Relaxed structures from a DFT study of the reaction SiHCl3(g) → SiHCl2* + Cl* (dissociative adsorption; the two halves go to facing atoms of two dimer rows) at whichever two nearby dimer atoms give the lowest path (bare Ge and bare Ge) on clean Ge(001)-2×1, strained by +1.5% in its plane

They can include metastable forms and reference structures, such as a clean host or a free molecule. Learned potentials proposed many of the starting structures, and made any amorphous part.

A slab (Cl3Ge112H33Si), relaxed in r2SCAN+rVV10 with the first 64 atoms held:
149
Lattice="16.241 0 0 0 16.241 0 0 0 27.5" pbc="T T F"
H 2.03 0.848 6
H 6.09 0.848 6
H 10.151 0.848 6
H 14.211 0.848 6
H 2.03 3.212 6
H 6.09 3.212 6
H 10.151 3.212 6
H 14.211 3.212 6
H 2.03 4.908 6
H 6.09 4.908 6
H 10.151 4.908 6
H 14.211 4.908 6
H 2.03 7.272 6
H 6.09 7.272 6
H 10.151 7.272 6
H 14.211 7.272 6
H 2.03 8.969 6
H 6.09 8.969 6
H 10.151 8.969 6
H 14.211 8.969 6
H 2.03 11.333 6
H 6.09 11.333 6
H 10.151 11.333 6
H 14.211 11.333 6
H 2.03 13.029 6
H 6.09 13.029 6
H 10.151 13.029 6
H 14.211 13.029 6
H 2.03 15.393 6
H 6.09 15.393 6
H 10.151 15.393 6
H 14.211 15.393 6
Ge 2.03 2.03 6.987
Ge 6.09 2.03 6.987
Ge 10.151 2.03 6.987
Ge 14.211 2.03 6.987
Ge 2.03 6.09 6.987
Ge 6.09 6.09 6.987
Ge 10.151 6.09 6.987
Ge 14.211 6.09 6.987
Ge 2.03 10.151 6.987
Ge 6.09 10.151 6.987
Ge 10.151 10.151 6.987
Ge 14.211 10.151 6.987
Ge 2.03 14.211 6.987
Ge 6.09 14.211 6.987
Ge 10.151 14.211 6.987
Ge 14.211 14.211 6.987
Ge 0 2.03 8.387
Ge 4.06 2.03 8.387
Ge 8.12 2.03 8.387
Ge 12.181 2.03 8.387
Ge 0 6.09 8.387
Ge 4.06 6.09 8.387
Ge 8.12 6.09 8.387
Ge 12.181 6.09 8.387
Ge 0 10.151 8.387
Ge 4.06 10.151 8.387
Ge 8.12 10.151 8.387
Ge 12.181 10.151 8.387
Ge 0 14.211 8.387
Ge 4.06 14.211 8.387
Ge 8.12 14.211 8.387
Ge 12.181 14.211 8.387
Ge 4.125 0.001 9.776
Ge 8.111 0.002 9.781
Ge 12.245 -0.001 9.78
Ge 16.226 0 9.786
Ge 4.072 4.06 9.785
Ge 8.056 4.061 9.779
Ge 12.192 4.06 9.785
Ge 16.174 4.06 9.78
Ge 4.124 8.119 9.776
Ge 8.109 8.118 9.78
Ge 12.244 8.121 9.78
Ge 16.226 8.121 9.785
Ge 4.075 12.18 9.782
Ge 8.059 12.181 9.777
Ge 12.194 12.18 9.784
Ge 16.176 12.181 9.78
Ge 2.068 0 11.078
Ge 10.187 -0.001 11.082
Ge 1.991 4.059 11.082
Ge 10.113 4.058 11.083
Ge 2.068 8.118 11.078
Ge 10.184 8.118 11.08
Ge 1.996 12.179 11.077
Ge 10.115 12.181 11.082
Ge 6.121 0.006 11.267
Ge 6.062 4.061 11.276
Ge 14.18 4.06 11.28
Ge 6.121 8.115 11.267
Ge 14.238 8.123 11.282
Ge 6.064 12.182 11.271
Ge 14.182 12.182 11.28
Ge 14.238 16.239 11.284
Ge 10.154 10.147 12.447
Ge 2.037 14.209 12.447
Ge 2.029 2.027 12.454
Ge 10.15 2.029 12.457
Ge 2.03 6.09 12.452
Ge 10.152 6.09 12.453
Ge 2.037 10.149 12.45
Ge 10.158 14.212 12.453
Ge 6.091 2.031 12.723
Ge 14.208 2.029 12.731
Ge 6.093 6.091 12.725
Ge 14.209 6.091 12.731
Ge 6.101 10.143 12.707
Ge 14.208 10.155 12.733
Ge 6.101 14.22 12.709
Ge 14.207 14.207 12.738
Ge 3.965 1.907 14.04
Ge 12.081 1.907 14.049
Ge 0.095 2.151 14.045
Ge 8.214 2.157 14.044
Ge 0.097 5.963 14.044
Ge 8.22 5.97 14.042
Ge 3.965 6.215 14.039
Ge 12.083 6.221 14.047
Ge 3.983 10.015 14.025
Ge 12.066 10.032 14.035
Ge 0.105 10.268 14.04
Ge 8.215 10.278 14.028
Ge 0.107 14.087 14.036
Ge 8.216 14.09 14.028
Ge 12.071 14.339 14.049
Ge 3.982 14.352 14.025
Ge 9.112 0.002 14.807
Ge 3.066 4.061 14.813
Ge 11.182 4.064 14.815
Ge 1 8.115 14.816
Ge 9.116 8.128 14.809
Ge 3.128 12.184 14.78
Ge 0.997 16.238 14.819
Ge 11.166 12.185 14.869
Ge 3.404 0 15.627
Ge 11.507 0.001 15.636
Ge 0.665 4.057 15.629
Ge 8.78 4.063 15.627
Ge 3.406 8.123 15.625
Ge 11.515 8.132 15.63
Ge 0.744 12.18 15.585
Ge 8.729 12.184 15.628
H 14.161 11.851 15.958
Si 13.955 12.309 17.336
Cl 14.481 14.252 17.565
Cl 11.921 12.178 17.681
Cl 14.871 11.116 18.687

A slab (Cl3Ge112H33Si), relaxed in r2SCAN+rVV10 with the first 64 atoms held:
149
Lattice="16.241 0 0 0 16.241 0 0 0 27.5" pbc="T T F"
H 2.03 0.848 6
H 6.09 0.848 6
H 10.151 0.848 6
H 14.211 0.848 6
H 2.03 3.212 6
H 6.09 3.212 6
H 10.151 3.212 6
H 14.211 3.212 6
H 2.03 4.908 6
H 6.09 4.908 6
H 10.151 4.908 6
H 14.211 4.908 6
H 2.03 7.272 6
H 6.09 7.272 6
H 10.151 7.272 6
H 14.211 7.272 6
H 2.03 8.969 6
H 6.09 8.969 6
H 10.151 8.969 6
H 14.211 8.969 6
H 2.03 11.333 6
H 6.09 11.333 6
H 10.151 11.333 6
H 14.211 11.333 6
H 2.03 13.029 6
H 6.09 13.029 6
H 10.151 13.029 6
H 14.211 13.029 6
H 2.03 15.393 6
H 6.09 15.393 6
H 10.151 15.393 6
H 14.211 15.393 6
Ge 2.03 2.03 6.987
Ge 6.09 2.03 6.987
Ge 10.151 2.03 6.987
Ge 14.211 2.03 6.987
Ge 2.03 6.09 6.987
Ge 6.09 6.09 6.987
Ge 10.151 6.09 6.987
Ge 14.211 6.09 6.987
Ge 2.03 10.151 6.987
Ge 6.09 10.151 6.987
Ge 10.151 10.151 6.987
Ge 14.211 10.151 6.987
Ge 2.03 14.211 6.987
Ge 6.09 14.211 6.987
Ge 10.151 14.211 6.987
Ge 14.211 14.211 6.987
Ge 0 2.03 8.387
Ge 4.06 2.03 8.387
Ge 8.12 2.03 8.387
Ge 12.181 2.03 8.387
Ge 0 6.09 8.387
Ge 4.06 6.09 8.387
Ge 8.12 6.09 8.387
Ge 12.181 6.09 8.387
Ge 0 10.151 8.387
Ge 4.06 10.151 8.387
Ge 8.12 10.151 8.387
Ge 12.181 10.151 8.387
Ge 0 14.211 8.387
Ge 4.06 14.211 8.387
Ge 8.12 14.211 8.387
Ge 12.181 14.211 8.387
Ge 4.124 0 9.778
Ge 8.109 0 9.783
Ge 12.247 0 9.779
Ge 4.073 4.061 9.784
Ge 8.056 4.062 9.779
Ge 12.194 4.059 9.783
Ge 16.177 4.062 9.778
Ge 4.125 8.119 9.781
Ge 8.109 8.121 9.784
Ge 12.247 8.12 9.779
Ge 16.231 8.12 9.786
Ge 4.072 12.181 9.783
Ge 8.055 12.182 9.778
Ge 12.192 12.181 9.783
Ge 16.174 12.182 9.777
Ge 16.225 16.238 9.78
Ge 10.189 -0.001 11.08
Ge 1.993 4.059 11.079
Ge 10.114 4.057 11.079
Ge 2.069 8.112 11.086
Ge 10.189 8.118 11.081
Ge 1.991 12.178 11.077
Ge 10.112 12.179 11.081
Ge 2.061 16.234 11.073
Ge 6.12 0.002 11.274
Ge 14.241 0.001 11.277
Ge 6.062 4.065 11.277
Ge 14.183 4.061 11.275
Ge 6.12 8.121 11.278
Ge 14.242 8.12 11.278
Ge 6.061 12.183 11.277
Ge 14.18 12.183 11.275
Ge 2.027 2.021 12.436
Ge 2.025 10.15 12.449
Ge 10.152 2.028 12.454
Ge 2.039 6.082 12.464
Ge 10.154 6.086 12.45
Ge 10.148 10.147 12.454
Ge 2.03 14.207 12.45
Ge 10.15 14.21 12.45
Ge 6.093 2.033 12.719
Ge 14.219 2.032 12.725
Ge 6.095 6.094 12.733
Ge 14.217 6.088 12.728
Ge 6.091 10.153 12.724
Ge 14.206 10.154 12.721
Ge 6.091 14.214 12.727
Ge 14.212 14.213 12.727
Ge 3.952 1.914 13.999
Ge 12.091 1.906 14.039
Ge 0.106 2.163 14.041
Ge 8.215 2.156 14.044
Ge 0.101 5.959 14.048
Ge 8.225 5.964 14.042
Ge 12.088 6.215 14.039
Ge 12.083 10.029 14.041
Ge 3.96 10.05 14.031
Ge 0.088 10.285 14.036
Ge 8.214 10.274 14.045
Ge 0.1 14.092 14.041
Ge 8.218 14.087 14.04
Ge 12.083 14.338 14.041
Ge 3.965 14.353 14.042
Ge 3.97 6.231 14.052
Ge 1.002 0.008 14.808
Ge 9.115 0.002 14.813
Ge 3.088 4.067 14.837
Ge 11.193 4.06 14.809
Ge 0.979 8.127 14.792
Ge 9.116 8.12 14.815
Ge 3.063 12.202 14.813
Ge 11.185 12.183 14.812
Ge 3.403 0.029 15.615
Ge 11.519 0.003 15.627
Ge 8.794 4.059 15.628
Ge 11.517 8.121 15.624
Ge 3.369 8.153 15.607
Ge 0.662 12.187 15.625
Ge 8.784 12.182 15.627
Ge 0.666 4.06 15.653
Cl 6.3 6.455 17.347
Cl 4.744 3.524 17.443
H 3.499 6.067 17.924
Si 4.784 5.423 18.215
Cl 5.095 5.304 20.211

A slab (Cl3Ge112H35Si), relaxed in r2SCAN+rVV10 with the first 64 atoms held:
151
Lattice="16.241 0 0 0 16.241 0 0 0 27.5" pbc="T T F"
H 2.03 0.848 6
H 6.09 0.848 6
H 10.151 0.848 6
H 14.211 0.848 6
H 2.03 3.212 6
H 6.09 3.212 6
H 10.151 3.212 6
H 14.211 3.212 6
H 2.03 4.908 6
H 6.09 4.908 6
H 10.151 4.908 6
H 14.211 4.908 6
H 2.03 7.272 6
H 6.09 7.272 6
H 10.151 7.272 6
H 14.211 7.272 6
H 2.03 8.969 6
H 6.09 8.969 6
H 10.151 8.969 6
H 14.211 8.969 6
H 2.03 11.333 6
H 6.09 11.333 6
H 10.151 11.333 6
H 14.211 11.333 6
H 2.03 13.029 6
H 6.09 13.029 6
H 10.151 13.029 6
H 14.211 13.029 6
H 2.03 15.393 6
H 6.09 15.393 6
H 10.151 15.393 6
H 14.211 15.393 6
Ge 2.03 2.03 6.987
Ge 6.09 2.03 6.987
Ge 10.151 2.03 6.987
Ge 14.211 2.03 6.987
Ge 2.03 6.09 6.987
Ge 6.09 6.09 6.987
Ge 10.151 6.09 6.987
Ge 14.211 6.09 6.987
Ge 2.03 10.151 6.987
Ge 6.09 10.151 6.987
Ge 10.151 10.151 6.987
Ge 14.211 10.151 6.987
Ge 2.03 14.211 6.987
Ge 6.09 14.211 6.987
Ge 10.151 14.211 6.987
Ge 14.211 14.211 6.987
Ge 0 2.03 8.387
Ge 4.06 2.03 8.387
Ge 8.12 2.03 8.387
Ge 12.181 2.03 8.387
Ge 0 6.09 8.387
Ge 4.06 6.09 8.387
Ge 8.12 6.09 8.387
Ge 12.181 6.09 8.387
Ge 0 10.151 8.387
Ge 4.06 10.151 8.387
Ge 8.12 10.151 8.387
Ge 12.181 10.151 8.387
Ge 0 14.211 8.387
Ge 4.06 14.211 8.387
Ge 8.12 14.211 8.387
Ge 12.181 14.211 8.387
Ge 4.124 0 9.781
Ge 8.109 0 9.79
Ge 12.244 0 9.78
Ge 16.23 0 9.79
Ge 4.077 4.056 9.778
Ge 8.064 4.058 9.778
Ge 12.198 4.057 9.78
Ge 16.183 4.057 9.776
Ge 4.109 8.12 9.78
Ge 8.102 8.121 9.781
Ge 12.232 8.12 9.781
Ge 16.221 8.121 9.781
Ge 4.078 12.185 9.778
Ge 8.065 12.183 9.778
Ge 12.199 12.184 9.78
Ge 16.183 12.185 9.776
Ge 2.072 0.001 11.093
Ge 10.19 0 11.09
Ge 2.003 4.056 11.074
Ge 10.124 4.059 11.08
Ge 2.051 8.121 11.087
Ge 10.173 8.121 11.086
Ge 2.004 12.185 11.073
Ge 10.125 12.18 11.079
Ge 6.116 0 11.284
Ge 14.235 0 11.28
Ge 6.066 4.054 11.269
Ge 14.187 4.057 11.271
Ge 6.108 8.121 11.27
Ge 14.227 8.121 11.274
Ge 6.066 12.188 11.269
Ge 14.187 12.185 11.27
Ge 1.986 6.075 12.427
Ge 10.115 6.082 12.437
Ge 1.985 10.167 12.427
Ge 10.115 10.16 12.438
Ge 2.022 2.036 12.462
Ge 10.143 2.033 12.463
Ge 2.023 14.205 12.459
Ge 10.144 14.206 12.46
Ge 6.086 2.033 12.733
Ge 14.206 2.032 12.728
Ge 6.116 6.083 12.713
Ge 14.241 6.083 12.718
Ge 6.115 10.159 12.712
Ge 14.24 10.159 12.717
Ge 6.086 14.208 12.735
Ge 14.206 14.21 12.729
Ge 0.127 5.994 14.034
Ge 8.24 5.968 14.036
Ge 3.953 6.103 13.965
Ge 12.082 6.108 13.98
Ge 3.953 10.14 13.965
Ge 12.083 10.133 13.98
Ge 0.126 10.245 14.033
Ge 8.238 10.275 14.037
Ge 0.088 14.08 14.048
Ge 3.959 1.899 14.055
Ge 12.081 1.894 14.054
Ge 0.085 2.159 14.05
Ge 8.209 2.159 14.055
Ge 8.213 14.081 14.054
Ge 3.957 14.342 14.054
Ge 12.08 14.349 14.05
Ge 0.986 0 14.807
Ge 9.109 0.001 14.82
Ge 11.125 4.013 14.84
Ge 11.125 12.228 14.84
Ge 3.003 4.017 14.854
Ge 3.002 12.225 14.856
Ge 8.836 8.121 15.122
Ge 0.694 8.12 15.162
Ge 3.204 8.122 15.174
Ge 11.347 8.121 15.21
Ge 3.386 0 15.633
Ge 11.511 0.001 15.64
Ge 0.603 4.077 15.637
Ge 8.736 4.068 15.65
Ge 0.603 12.164 15.637
Ge 8.734 12.174 15.652
H 0.279 8.121 16.645
H 11.851 8.122 16.661
Cl 8.208 8.121 17.231
Si 3.84 8.121 17.449
H 5.28 8.121 17.767
Cl 3.015 6.437 18.3
Cl 3.014 9.803 18.301

A slab (Cl3Ge112H33Si), relaxed in r2SCAN+rVV10 with the first 64 atoms held:
149
Lattice="16.241 0 0 0 16.241 0 0 0 27.5" pbc="T T F"
H 2.03 0.848 6
H 6.09 0.848 6
H 10.151 0.848 6
H 14.211 0.848 6
H 2.03 3.212 6
H 6.09 3.212 6
H 10.151 3.212 6
H 14.211 3.212 6
H 2.03 4.908 6
H 6.09 4.908 6
H 10.151 4.908 6
H 14.211 4.908 6
H 2.03 7.272 6
H 6.09 7.272 6
H 10.151 7.272 6
H 14.211 7.272 6
H 2.03 8.969 6
H 6.09 8.969 6
H 10.151 8.969 6
H 14.211 8.969 6
H 2.03 11.333 6
H 6.09 11.333 6
H 10.151 11.333 6
H 14.211 11.333 6
H 2.03 13.029 6
H 6.09 13.029 6
H 10.151 13.029 6
H 14.211 13.029 6
H 2.03 15.393 6
H 6.09 15.393 6
H 10.151 15.393 6
H 14.211 15.393 6
Ge 2.03 2.03 6.987
Ge 6.09 2.03 6.987
Ge 10.151 2.03 6.987
Ge 14.211 2.03 6.987
Ge 2.03 6.09 6.987
Ge 6.09 6.09 6.987
Ge 10.151 6.09 6.987
Ge 14.211 6.09 6.987
Ge 2.03 10.151 6.987
Ge 6.09 10.151 6.987
Ge 10.151 10.151 6.987
Ge 14.211 10.151 6.987
Ge 2.03 14.211 6.987
Ge 6.09 14.211 6.987
Ge 10.151 14.211 6.987
Ge 14.211 14.211 6.987
Ge 0 2.03 8.387
Ge 4.06 2.03 8.387
Ge 8.12 2.03 8.387
Ge 12.181 2.03 8.387
Ge 0 6.09 8.387
Ge 4.06 6.09 8.387
Ge 8.12 6.09 8.387
Ge 12.181 6.09 8.387
Ge 0 10.151 8.387
Ge 4.06 10.151 8.387
Ge 8.12 10.151 8.387
Ge 12.181 10.151 8.387
Ge 0 14.211 8.387
Ge 4.06 14.211 8.387
Ge 8.12 14.211 8.387
Ge 12.181 14.211 8.387
Ge 4.131 0 9.783
Ge 8.113 0 9.781
Ge 12.24 0 9.775
Ge 16.224 0 9.793
Ge 4.085 4.062 9.786
Ge 8.075 4.058 9.776
Ge 12.185 4.056 9.778
Ge 16.164 4.061 9.779
Ge 4.132 8.12 9.777
Ge 8.123 8.121 9.783
Ge 12.23 8.12 9.779
Ge 16.208 8.121 9.783
Ge 4.085 12.179 9.786
Ge 8.075 12.183 9.776
Ge 12.185 12.184 9.778
Ge 16.164 12.181 9.779
Ge 2.074 0 11.087
Ge 10.186 0.001 11.082
Ge 1.99 4.049 11.068
Ge 10.125 4.068 11.095
Ge 2.059 8.121 11.057
Ge 10.187 8.121 11.104
Ge 1.99 12.192 11.068
Ge 10.125 12.172 11.095
Ge 6.125 0 11.278
Ge 14.228 0 11.278
Ge 6.081 4.054 11.268
Ge 14.168 4.057 11.274
Ge 6.128 8.121 11.27
Ge 14.221 8.121 11.28
Ge 6.081 12.187 11.268
Ge 14.167 12.184 11.274
Ge 2.027 6.094 12.425
Ge 2.026 10.147 12.426
Ge 10.153 14.214 12.448
Ge 2.023 2.037 12.467
Ge 10.152 2.027 12.451
Ge 10.128 6.085 12.463
Ge 10.128 10.157 12.466
Ge 2.023 14.203 12.465
Ge 6.115 2.031 12.726
Ge 14.18 2.029 12.726
Ge 6.176 6.083 12.708
Ge 14.15 6.085 12.725
Ge 6.176 10.159 12.707
Ge 14.149 10.157 12.723
Ge 6.116 14.21 12.728
Ge 14.18 14.213 12.727
Ge 4.014 6.077 13.948
Ge 4.014 10.168 13.947
Ge 3.984 1.895 14.039
Ge 0.069 2.144 14.036
Ge 0.064 5.926 13.997
Ge 0.063 10.311 13.995
Ge 0.071 14.093 14.035
Ge 3.983 14.35 14.039
Ge 12.064 1.911 14.058
Ge 8.23 2.164 14.054
Ge 8.268 6.015 14.061
Ge 12.043 6.243 14.073
Ge 12.044 9.998 14.074
Ge 8.267 10.226 14.062
Ge 8.233 14.076 14.052
Ge 12.062 14.331 14.056
Ge 0.984 -0.001 14.807
Ge 9.116 0 14.816
Ge 11.155 4.074 14.802
Ge 0.793 8.12 14.794
Ge 11.155 12.167 14.801
Ge 3.042 4.007 14.854
Ge 3.04 12.238 14.854
Ge 3.292 8.123 15.118
Ge 8.964 8.12 15.186
Ge 3.388 0.002 15.621
Ge 11.515 0 15.64
Ge 0.622 4.055 15.63
Ge 8.77 4.08 15.625
Ge 0.621 12.183 15.631
Ge 8.77 12.161 15.625
Ge 11.512 8.121 15.719
Cl 7.938 8.12 17.156
Si 3.575 8.123 17.465
H 4.95 8.1 17.999
Cl 2.585 6.461 18.168
Cl 2.641 9.818 18.164

A slab (Cl3Ge112H33Si), relaxed in r2SCAN+rVV10 with the first 64 atoms held:
149
Lattice="16.241 0 0 0 16.241 0 0 0 27.5" pbc="T T F"
H 2.03 0.848 6
H 6.09 0.848 6
H 10.151 0.848 6
H 14.211 0.848 6
H 2.03 3.212 6
H 6.09 3.212 6
H 10.151 3.212 6
H 14.211 3.212 6
H 2.03 4.908 6
H 6.09 4.908 6
H 10.151 4.908 6
H 14.211 4.908 6
H 2.03 7.272 6
H 6.09 7.272 6
H 10.151 7.272 6
H 14.211 7.272 6
H 2.03 8.969 6
H 6.09 8.969 6
H 10.151 8.969 6
H 14.211 8.969 6
H 2.03 11.333 6
H 6.09 11.333 6
H 10.151 11.333 6
H 14.211 11.333 6
H 2.03 13.029 6
H 6.09 13.029 6
H 10.151 13.029 6
H 14.211 13.029 6
H 2.03 15.393 6
H 6.09 15.393 6
H 10.151 15.393 6
H 14.211 15.393 6
Ge 2.03 2.03 6.987
Ge 6.09 2.03 6.987
Ge 10.151 2.03 6.987
Ge 14.211 2.03 6.987
Ge 2.03 6.09 6.987
Ge 6.09 6.09 6.987
Ge 10.151 6.09 6.987
Ge 14.211 6.09 6.987
Ge 2.03 10.151 6.987
Ge 6.09 10.151 6.987
Ge 10.151 10.151 6.987
Ge 14.211 10.151 6.987
Ge 2.03 14.211 6.987
Ge 6.09 14.211 6.987
Ge 10.151 14.211 6.987
Ge 14.211 14.211 6.987
Ge 0 2.03 8.387
Ge 4.06 2.03 8.387
Ge 8.12 2.03 8.387
Ge 12.181 2.03 8.387
Ge 0 6.09 8.387
Ge 4.06 6.09 8.387
Ge 8.12 6.09 8.387
Ge 12.181 6.09 8.387
Ge 0 10.151 8.387
Ge 4.06 10.151 8.387
Ge 8.12 10.151 8.387
Ge 12.181 10.151 8.387
Ge 0 14.211 8.387
Ge 4.06 14.211 8.387
Ge 8.12 14.211 8.387
Ge 12.181 14.211 8.387
Ge 4.124 0 9.78
Ge 8.107 0 9.789
Ge 12.245 0 9.778
Ge 16.231 0 9.787
Ge 4.075 4.056 9.778
Ge 8.064 4.059 9.778
Ge 12.196 4.057 9.78
Ge 16.188 4.057 9.778
Ge 4.106 8.12 9.783
Ge 8.099 8.121 9.782
Ge 12.233 8.12 9.781
Ge 16.223 8.121 9.783
Ge 4.075 12.184 9.778
Ge 8.064 12.182 9.778
Ge 12.197 12.183 9.78
Ge 16.188 12.184 9.778
Ge 2.071 0.001 11.09
Ge 10.189 0 11.085
Ge 2.004 4.056 11.084
Ge 10.125 4.061 11.083
Ge 2.049 8.121 11.096
Ge 10.173 8.121 11.086
Ge 2.004 12.185 11.083
Ge 10.125 12.179 11.083
Ge 6.114 0 11.283
Ge 14.237 0 11.276
Ge 6.064 4.052 11.265
Ge 14.187 4.052 11.266
Ge 6.105 8.121 11.273
Ge 14.229 8.121 11.272
Ge 6.064 12.19 11.265
Ge 14.187 12.189 11.266
Ge 1.993 6.083 12.444
Ge 10.103 6.091 12.446
Ge 1.993 10.16 12.445
Ge 10.104 10.151 12.448
Ge 2.025 2.032 12.461
Ge 10.144 2.03 12.459
Ge 2.026 14.209 12.458
Ge 10.144 14.21 12.455
Ge 6.083 2.032 12.73
Ge 14.208 2.029 12.724
Ge 6.11 6.077 12.709
Ge 14.238 6.08 12.71
Ge 6.109 10.164 12.708
Ge 14.238 10.161 12.71
Ge 6.084 14.209 12.732
Ge 14.208 14.212 12.726
Ge 12.083 1.891 14.047
Ge 0.087 2.154 14.045
Ge 8.209 2.157 14.048
Ge 0.111 5.986 14.036
Ge 8.223 5.964 14.037
Ge 3.962 6.097 13.979
Ge 12.093 6.117 13.984
Ge 3.962 10.144 13.98
Ge 12.093 10.124 13.985
Ge 0.11 10.255 14.036
Ge 8.223 10.277 14.037
Ge 0.089 14.087 14.043
Ge 8.211 14.083 14.046
Ge 12.081 14.35 14.045
Ge 3.959 1.893 14.056
Ge 3.957 14.347 14.054
Ge 0.989 0 14.81
Ge 9.108 0 14.814
Ge 3.003 4.011 14.845
Ge 11.133 4.015 14.823
Ge 3.003 12.229 14.846
Ge 11.133 12.226 14.823
Ge 8.812 8.121 15.116
Ge 0.678 8.12 15.158
Ge 3.191 8.12 15.171
Ge 11.351 8.121 15.244
Ge 3.386 -0.001 15.639
Ge 11.511 0 15.634
Ge 0.607 4.068 15.63
Ge 8.743 4.065 15.64
Ge 0.606 12.173 15.631
Ge 8.742 12.176 15.642
Cl 8.148 8.121 17.213
Si 3.804 8.119 17.455
H 5.24 8.119 17.791
Cl 2.971 6.434 18.296
Cl 2.969 9.801 18.299

A slab (Cl3Ge112H33Si), relaxed in r2SCAN+rVV10 with the first 64 atoms held:
149
Lattice="16.241 0 0 0 16.241 0 0 0 27.5" pbc="T T F"
H 2.03 0.848 6
H 6.09 0.848 6
H 10.151 0.848 6
H 14.211 0.848 6
H 2.03 3.212 6
H 6.09 3.212 6
H 10.151 3.212 6
H 14.211 3.212 6
H 2.03 4.908 6
H 6.09 4.908 6
H 10.151 4.908 6
H 14.211 4.908 6
H 2.03 7.272 6
H 6.09 7.272 6
H 10.151 7.272 6
H 14.211 7.272 6
H 2.03 8.969 6
H 6.09 8.969 6
H 10.151 8.969 6
H 14.211 8.969 6
H 2.03 11.333 6
H 6.09 11.333 6
H 10.151 11.333 6
H 14.211 11.333 6
H 2.03 13.029 6
H 6.09 13.029 6
H 10.151 13.029 6
H 14.211 13.029 6
H 2.03 15.393 6
H 6.09 15.393 6
H 10.151 15.393 6
H 14.211 15.393 6
Ge 2.03 2.03 6.987
Ge 6.09 2.03 6.987
Ge 10.151 2.03 6.987
Ge 14.211 2.03 6.987
Ge 2.03 6.09 6.987
Ge 6.09 6.09 6.987
Ge 10.151 6.09 6.987
Ge 14.211 6.09 6.987
Ge 2.03 10.151 6.987
Ge 6.09 10.151 6.987
Ge 10.151 10.151 6.987
Ge 14.211 10.151 6.987
Ge 2.03 14.211 6.987
Ge 6.09 14.211 6.987
Ge 10.151 14.211 6.987
Ge 14.211 14.211 6.987
Ge 0 2.03 8.387
Ge 4.06 2.03 8.387
Ge 8.12 2.03 8.387
Ge 12.181 2.03 8.387
Ge 0 6.09 8.387
Ge 4.06 6.09 8.387
Ge 8.12 6.09 8.387
Ge 12.181 6.09 8.387
Ge 0 10.151 8.387
Ge 4.06 10.151 8.387
Ge 8.12 10.151 8.387
Ge 12.181 10.151 8.387
Ge 0 14.211 8.387
Ge 4.06 14.211 8.387
Ge 8.12 14.211 8.387
Ge 12.181 14.211 8.387
Ge 4.127 0 9.779
Ge 8.112 0.002 9.79
Ge 12.245 0.001 9.782
Ge 16.228 0.001 9.787
Ge 4.074 4.059 9.783
Ge 8.053 4.057 9.776
Ge 12.194 4.056 9.778
Ge 16.182 4.058 9.774
Ge 4.125 8.121 9.781
Ge 8.096 8.123 9.779
Ge 12.229 8.121 9.779
Ge 16.232 8.122 9.783
Ge 4.076 12.181 9.784
Ge 8.058 12.182 9.78
Ge 12.196 12.184 9.779
Ge 16.181 12.182 9.776
Ge 2.069 0 11.081
Ge 10.193 0.007 11.097
Ge 1.995 4.059 11.081
Ge 10.116 4.054 11.068
Ge 2.069 8.12 11.084
Ge 10.167 8.125 11.079
Ge 1.996 12.18 11.081
Ge 10.122 12.183 11.076
Ge 6.12 0.001 11.28
Ge 14.237 0.001 11.282
Ge 14.187 4.05 11.263
Ge 6.06 4.061 11.278
Ge 6.116 8.12 11.285
Ge 14.232 8.122 11.261
Ge 6.063 12.179 11.28
Ge 14.185 12.189 11.268
Ge 10.094 6.079 12.411
Ge 10.111 10.162 12.437
Ge 2.029 2.03 12.455
Ge 10.146 2.044 12.472
Ge 2.027 6.087 12.454
Ge 2.031 10.152 12.456
Ge 2.029 14.21 12.452
Ge 10.144 14.207 12.459
Ge 6.087 2.032 12.728
Ge 14.211 2.033 12.733
Ge 6.093 6.085 12.733
Ge 14.236 6.085 12.694
Ge 6.096 10.155 12.735
Ge 14.236 10.153 12.705
Ge 6.086 14.21 12.729
Ge 14.213 14.21 12.732
Ge 12.07 6.099 13.918
Ge 3.961 1.909 14.045
Ge 0.097 2.157 14.046
Ge 0.097 5.965 14.045
Ge 8.232 5.956 14.025
Ge 3.962 6.217 14.044
Ge 3.965 10.023 14.047
Ge 12.087 10.143 13.975
Ge 0.101 10.274 14.047
Ge 8.234 10.274 14.034
Ge 0.099 14.083 14.045
Ge 8.21 14.087 14.049
Ge 3.959 14.334 14.044
Ge 12.084 14.35 14.048
Ge 12.087 1.904 14.062
Ge 8.206 2.167 14.057
Ge 0.996 0.001 14.814
Ge 9.109 0.007 14.812
Ge 3.06 4.064 14.817
Ge 0.993 8.118 14.818
Ge 3.062 12.177 14.816
Ge 11.126 12.235 14.843
Ge 11.138 4.028 14.862
Ge 8.827 8.111 15.106
Ge 11.34 8.107 15.153
Ge 3.396 0.001 15.63
Ge 11.509 0.002 15.633
Ge 0.654 4.063 15.638
Ge 3.399 8.119 15.642
Ge 0.658 12.178 15.638
Ge 8.735 12.174 15.646
Ge 8.731 4.076 15.662
Cl 14.312 8.03 17.153
Cl 8.276 8.102 17.239
Si 12.262 7.811 17.311
Cl 11.864 5.884 17.923
H 11.818 8.714 18.392
